Relaxed structures from a DFT study of CH2CHC adsorbed on Al-terminated Al3Ta(110)

They can include metastable forms and reference structures, such as a clean host or a free molecule. Learned potentials proposed many of the starting structures, and made any amorphous part.

A slab (Al66C3H3Ta18), relaxed in rev-vdW-DF2 with the first 48 atoms held:
90
Lattice="10.8783 0 0 -2.7196 12.8247 0 0 0 25" pbc="T T F"
Al 1.36 2.138 6
Al 4.079 2.138 6
Al 6.799 2.138 6
Al 9.518 2.138 6
Al -1.36 6.412 6
Al 1.36 6.412 6
Al 4.079 6.412 6
Al 6.799 6.412 6
Al -1.36 10.687 6
Al 1.36 10.687 6
Al 4.079 10.687 6
Al 6.799 10.687 6
Al 0 0 7.36
Ta 2.72 0 7.36
Al 5.439 0 7.36
Ta 8.159 0 7.36
Ta 0 4.275 7.36
Al 2.72 4.275 7.36
Ta 5.439 4.275 7.36
Al 8.159 4.275 7.36
Al 0 8.55 7.36
Ta 2.72 8.55 7.36
Al 5.439 8.55 7.36
Ta 8.159 8.55 7.36
Al 1.36 2.138 8.72
Al 4.079 2.138 8.72
Al 6.799 2.138 8.72
Al 9.518 2.138 8.72
Al -1.36 6.412 8.72
Al 1.36 6.412 8.72
Al 4.079 6.412 8.72
Al 6.799 6.412 8.72
Al -1.36 10.687 8.72
Al 1.36 10.687 8.72
Al 4.079 10.687 8.72
Al 6.799 10.687 8.72
Ta 0 0 10.079
Al 2.72 0 10.079
Ta 5.439 0 10.079
Al 8.159 0 10.079
Al 0 4.275 10.079
Ta 2.72 4.275 10.079
Al 5.439 4.275 10.079
Ta 8.159 4.275 10.079
Ta 0 8.55 10.079
Al 2.72 8.55 10.079
Ta 5.439 8.55 10.079
Al 8.159 8.55 10.079
Al 1.358 2.134 11.404
Al 9.513 2.13 11.391
Al 4.08 2.151 11.378
Al 1.362 6.422 11.405
Al 9.51 6.415 11.403
Al -1.358 10.688 11.412
Al 1.364 10.692 11.416
Al 4.08 10.694 11.418
Al 6.801 10.687 11.417
Al 6.796 2.153 11.48
Al 4.08 6.401 11.463
Al 6.79 6.4 11.459
Ta 2.723 0.001 12.787
Ta 8.174 0.008 12.809
Ta -0.012 4.259 12.76
Ta 5.408 4.289 12.807
Ta 8.165 8.543 12.79
Ta 2.717 8.555 12.793
Al 2.68 4.308 12.943
Al 8.157 4.25 12.92
Al 5.44 8.54 12.976
Al 0.002 8.554 13.001
Al -2.709 12.812 12.995
Al 5.456 0.052 13.073
Al 1.357 2.141 14.037
Al 9.549 2.122 14.013
Al 4.04 2.162 13.972
Al -1.318 6.398 14.038
Al 1.322 6.406 14.048
Al 1.373 10.689 14.049
Al -1.363 10.679 14.05
Al 4.081 10.699 14.065
Al 6.801 10.696 14.062
Al 3.974 6.447 14.165
Al 6.93 6.452 14.167
Al 6.832 2.197 14.292
C 5.464 5.426 14.94
C 5.447 4.154 15.529
H 4.464 3.781 15.881
C 6.591 3.308 15.996
H 7.504 3.905 16.153
H 6.344 2.75 16.911

A slab (Al66C3H3Ta18), relaxed in rev-vdW-DF2 with the first 48 atoms held:
90
Lattice="10.8783 0 0 -2.7196 12.8247 0 0 0 25" pbc="T T F"
Al 1.36 2.138 6
Al 4.079 2.138 6
Al 6.799 2.138 6
Al 9.518 2.138 6
Al -1.36 6.412 6
Al 1.36 6.412 6
Al 4.079 6.412 6
Al 6.799 6.412 6
Al -1.36 10.687 6
Al 1.36 10.687 6
Al 4.079 10.687 6
Al 6.799 10.687 6
Al 0 0 7.36
Ta 2.72 0 7.36
Al 5.439 0 7.36
Ta 8.159 0 7.36
Ta 0 4.275 7.36
Al 2.72 4.275 7.36
Ta 5.439 4.275 7.36
Al 8.159 4.275 7.36
Al 0 8.55 7.36
Ta 2.72 8.55 7.36
Al 5.439 8.55 7.36
Ta 8.159 8.55 7.36
Al 1.36 2.138 8.72
Al 4.079 2.138 8.72
Al 6.799 2.138 8.72
Al 9.518 2.138 8.72
Al -1.36 6.412 8.72
Al 1.36 6.412 8.72
Al 4.079 6.412 8.72
Al 6.799 6.412 8.72
Al -1.36 10.687 8.72
Al 1.36 10.687 8.72
Al 4.079 10.687 8.72
Al 6.799 10.687 8.72
Ta 0 0 10.079
Al 2.72 0 10.079
Ta 5.439 0 10.079
Al 8.159 0 10.079
Al 0 4.275 10.079
Ta 2.72 4.275 10.079
Al 5.439 4.275 10.079
Ta 8.159 4.275 10.079
Ta 0 8.55 10.079
Al 2.72 8.55 10.079
Ta 5.439 8.55 10.079
Al 8.159 8.55 10.079
Al 1.362 2.132 11.411
Al 4.079 2.133 11.413
Al 6.796 2.136 11.409
Al 9.521 2.136 11.41
Al 1.356 6.408 11.402
Al 4.083 6.407 11.402
Al -1.359 10.68 11.416
Al 1.359 10.686 11.408
Al 4.078 10.688 11.408
Al 6.798 10.68 11.414
Al 6.803 6.422 11.462
Al 9.515 6.423 11.465
Ta 8.159 0.004 12.793
Ta 0.008 4.266 12.78
Ta 5.435 4.271 12.784
Ta 2.721 8.559 12.772
Ta 0 12.812 12.787
Al 8.16 4.256 12.937
Ta 8.152 8.507 12.869
Al 5.437 0.003 12.993
Al 2.722 4.268 13.003
Al 0.019 8.539 12.966
Al 5.417 8.544 12.964
Al -2.716 12.806 13.005
Al 1.362 2.129 14.048
Al 1.405 6.412 14.042
Al 4.046 6.415 14.045
Al 1.355 10.688 14.049
Al 4.083 10.692 14.047
Al 4.08 2.135 14.052
Al 6.79 2.13 14.061
Al 9.53 2.124 14.056
Al -1.36 10.665 14.071
Al 6.799 10.678 14.059
Al -1.241 6.296 14.177
Al 6.699 6.323 14.162
C 8.181 7.397 14.867
C 8.164 8.095 16.144
H 7.245 8.669 16.362
H -0.782 7.625 16.923
C -1.728 8.156 17.065
H -1.843 8.735 17.982

A slab (Al66C3H3Ta18), relaxed in rev-vdW-DF2 with the first 48 atoms held:
90
Lattice="10.8783 0 0 -2.7196 12.8247 0 0 0 25" pbc="T T F"
Al 1.36 2.138 6
Al 4.079 2.138 6
Al 6.799 2.138 6
Al 9.518 2.138 6
Al -1.36 6.412 6
Al 1.36 6.412 6
Al 4.079 6.412 6
Al 6.799 6.412 6
Al -1.36 10.687 6
Al 1.36 10.687 6
Al 4.079 10.687 6
Al 6.799 10.687 6
Al 0 0 7.36
Ta 2.72 0 7.36
Al 5.439 0 7.36
Ta 8.159 0 7.36
Ta 0 4.275 7.36
Al 2.72 4.275 7.36
Ta 5.439 4.275 7.36
Al 8.159 4.275 7.36
Al 0 8.55 7.36
Ta 2.72 8.55 7.36
Al 5.439 8.55 7.36
Ta 8.159 8.55 7.36
Al 1.36 2.138 8.72
Al 4.079 2.138 8.72
Al 6.799 2.138 8.72
Al 9.518 2.138 8.72
Al -1.36 6.412 8.72
Al 1.36 6.412 8.72
Al 4.079 6.412 8.72
Al 6.799 6.412 8.72
Al -1.36 10.687 8.72
Al 1.36 10.687 8.72
Al 4.079 10.687 8.72
Al 6.799 10.687 8.72
Ta 0 0 10.079
Al 2.72 0 10.079
Ta 5.439 0 10.079
Al 8.159 0 10.079
Al 0 4.275 10.079
Ta 2.72 4.275 10.079
Al 5.439 4.275 10.079
Ta 8.159 4.275 10.079
Ta 0 8.55 10.079
Al 2.72 8.55 10.079
Ta 5.439 8.55 10.079
Al 8.159 8.55 10.079
Al 6.796 2.142 11.402
Al 9.522 2.142 11.402
Al -1.362 6.418 11.411
Al 1.357 6.414 11.41
Al 4.082 6.414 11.409
Al 6.8 6.417 11.413
Al -1.36 10.694 11.416
Al 1.361 10.694 11.414
Al 4.081 10.687 11.408
Al 6.8 10.689 11.408
Al 1.364 2.127 11.465
Al 4.075 2.128 11.462
Ta -0.008 4.284 12.78
Ta 5.444 4.279 12.783
Ta 2.719 8.546 12.793
Ta 8.159 8.562 12.787
Ta 5.438 12.816 12.772
Ta 2.726 0.043 12.87
Al 2.718 4.294 12.937
Al 5.462 0.006 12.964
Al 10.859 0.011 12.967
Al 8.156 4.282 13.003
Al 5.441 8.547 12.993
Al -0.004 8.569 13.005
Al 6.833 2.135 14.045
Al 9.473 2.138 14.042
Al -1.362 6.421 14.048
Al 4.076 10.683 14.047
Al 6.804 10.687 14.049
Al 1.348 6.426 14.056
Al 4.088 6.421 14.061
Al 6.798 6.415 14.052
Al -1.359 10.71 14.071
Al 1.36 10.697 14.059
Al 4.18 2.228 14.161
Al 1.241 2.254 14.177
C 2.698 1.154 14.866
C 2.717 0.462 16.147
H 0.915 12.709 16.364
H 0.791 0.946 16.933
C 1.735 0.411 17.072
H -0.868 12.661 17.992

A slab (Al66C3H3Ta18), relaxed in rev-vdW-DF2 with the first 48 atoms held:
90
Lattice="10.8783 0 0 -2.7196 12.8247 0 0 0 25" pbc="T T F"
Al 1.36 2.138 6
Al 4.079 2.138 6
Al 6.799 2.138 6
Al 9.518 2.138 6
Al -1.36 6.412 6
Al 1.36 6.412 6
Al 4.079 6.412 6
Al 6.799 6.412 6
Al -1.36 10.687 6
Al 1.36 10.687 6
Al 4.079 10.687 6
Al 6.799 10.687 6
Al 0 0 7.36
Ta 2.72 0 7.36
Al 5.439 0 7.36
Ta 8.159 0 7.36
Ta 0 4.275 7.36
Al 2.72 4.275 7.36
Ta 5.439 4.275 7.36
Al 8.159 4.275 7.36
Al 0 8.55 7.36
Ta 2.72 8.55 7.36
Al 5.439 8.55 7.36
Ta 8.159 8.55 7.36
Al 1.36 2.138 8.72
Al 4.079 2.138 8.72
Al 6.799 2.138 8.72
Al 9.518 2.138 8.72
Al -1.36 6.412 8.72
Al 1.36 6.412 8.72
Al 4.079 6.412 8.72
Al 6.799 6.412 8.72
Al -1.36 10.687 8.72
Al 1.36 10.687 8.72
Al 4.079 10.687 8.72
Al 6.799 10.687 8.72
Ta 0 0 10.079
Al 2.72 0 10.079
Ta 5.439 0 10.079
Al 8.159 0 10.079
Al 0 4.275 10.079
Ta 2.72 4.275 10.079
Al 5.439 4.275 10.079
Ta 8.159 4.275 10.079
Ta 0 8.55 10.079
Al 2.72 8.55 10.079
Ta 5.439 8.55 10.079
Al 8.159 8.55 10.079
Al 1.361 2.133 11.41
Al 4.078 2.141 11.421
Al 9.511 2.14 11.413
Al 6.797 2.151 11.418
Al -1.361 6.412 11.374
Al 1.361 6.413 11.407
Al 4.083 6.406 11.397
Al 1.355 10.696 11.41
Al 4.082 10.693 11.411
Al 6.806 10.68 11.427
Al 6.8 6.418 11.484
Al -1.364 10.678 11.464
Ta 2.716 0 12.799
Ta 8.157 0.006 12.797
Ta -0.006 4.267 12.788
Ta 5.427 4.299 12.807
Ta 2.718 8.54 12.772
Ta 8.189 8.548 12.767
Al 5.434 8.537 12.919
Al 5.438 0.005 13.012
Al 10.875 -0.001 12.977
Al 2.713 4.27 12.994
Al 0.026 8.572 12.958
Al 8.136 4.348 13.068
Al 9.508 2.153 14.05
Al -1.313 6.43 13.978
Al 1.364 6.413 14.044
Al 4.069 6.4 14.025
Al 1.362 2.14 14.057
Al 4.081 2.15 14.056
Al 6.793 2.153 14.058
Al 1.378 10.681 14.057
Al 4.05 10.672 14.053
Al 6.719 10.71 14.094
Al -1.324 10.715 14.167
Al 6.795 6.597 14.327
C 8.146 9.466 14.839
C 7.611 8.933 15.999
C 7.144 7.527 16.154
H 8.031 6.918 16.451
H 7.543 9.564 16.901
H 6.429 7.423 16.987

A slab (Al66C3H3Ta18), relaxed in rev-vdW-DF2 with the first 48 atoms held:
90
Lattice="10.8783 0 0 -2.7196 12.8247 0 0 0 25" pbc="T T F"
Al 1.36 2.138 6
Al 4.079 2.138 6
Al 6.799 2.138 6
Al 9.518 2.138 6
Al -1.36 6.412 6
Al 1.36 6.412 6
Al 4.079 6.412 6
Al 6.799 6.412 6
Al -1.36 10.687 6
Al 1.36 10.687 6
Al 4.079 10.687 6
Al 6.799 10.687 6
Al 0 0 7.36
Ta 2.72 0 7.36
Al 5.439 0 7.36
Ta 8.159 0 7.36
Ta 0 4.275 7.36
Al 2.72 4.275 7.36
Ta 5.439 4.275 7.36
Al 8.159 4.275 7.36
Al 0 8.55 7.36
Ta 2.72 8.55 7.36
Al 5.439 8.55 7.36
Ta 8.159 8.55 7.36
Al 1.36 2.138 8.72
Al 4.079 2.138 8.72
Al 6.799 2.138 8.72
Al 9.518 2.138 8.72
Al -1.36 6.412 8.72
Al 1.36 6.412 8.72
Al 4.079 6.412 8.72
Al 6.799 6.412 8.72
Al -1.36 10.687 8.72
Al 1.36 10.687 8.72
Al 4.079 10.687 8.72
Al 6.799 10.687 8.72
Ta 0 0 10.079
Al 2.72 0 10.079
Ta 5.439 0 10.079
Al 8.159 0 10.079
Al 0 4.275 10.079
Ta 2.72 4.275 10.079
Al 5.439 4.275 10.079
Ta 8.159 4.275 10.079
Ta 0 8.55 10.079
Al 2.72 8.55 10.079
Ta 5.439 8.55 10.079
Al 8.159 8.55 10.079
Al 1.36 2.142 11.411
Al 4.077 2.139 11.41
Al 6.802 2.14 11.41
Al 9.521 2.143 11.412
Al -1.36 6.413 11.407
Al 1.358 6.421 11.414
Al 4.079 6.419 11.416
Al 6.798 6.413 11.409
Al -1.356 10.692 11.403
Al 6.795 10.691 11.401
Al 1.364 10.678 11.46
Al 4.075 10.677 11.467
Ta 2.717 0.009 12.782
Ta 8.168 0.005 12.781
Ta 0 4.285 12.784
Ta 5.439 4.274 12.796
Ta 8.155 8.54 12.772
Al 5.441 0.02 12.937
Ta 2.714 8.594 12.873
Al 0.004 0.007 13.002
Al 2.719 4.293 13.004
Al 8.161 4.272 12.994
Al -0.025 8.56 12.964
Al 5.456 8.557 12.969
Al 1.36 2.146 14.048
Al -1.358 6.41 14.046
Al 6.793 6.41 14.049
Al -1.393 10.686 14.046
Al 6.844 10.686 14.041
Al 6.811 2.145 14.061
Al 9.521 2.139 14.05
Al 4.072 2.152 14.057
Al 1.359 6.423 14.058
Al 4.078 6.431 14.073
Al 1.259 10.78 14.159
Al 4.198 10.803 14.177
C 2.74 9.704 14.866
C 2.71 9.029 16.155
H 1.804 8.429 16.359
H 4.601 9.581 16.98
C 3.67 9.02 17.105
H 3.547 8.456 18.03
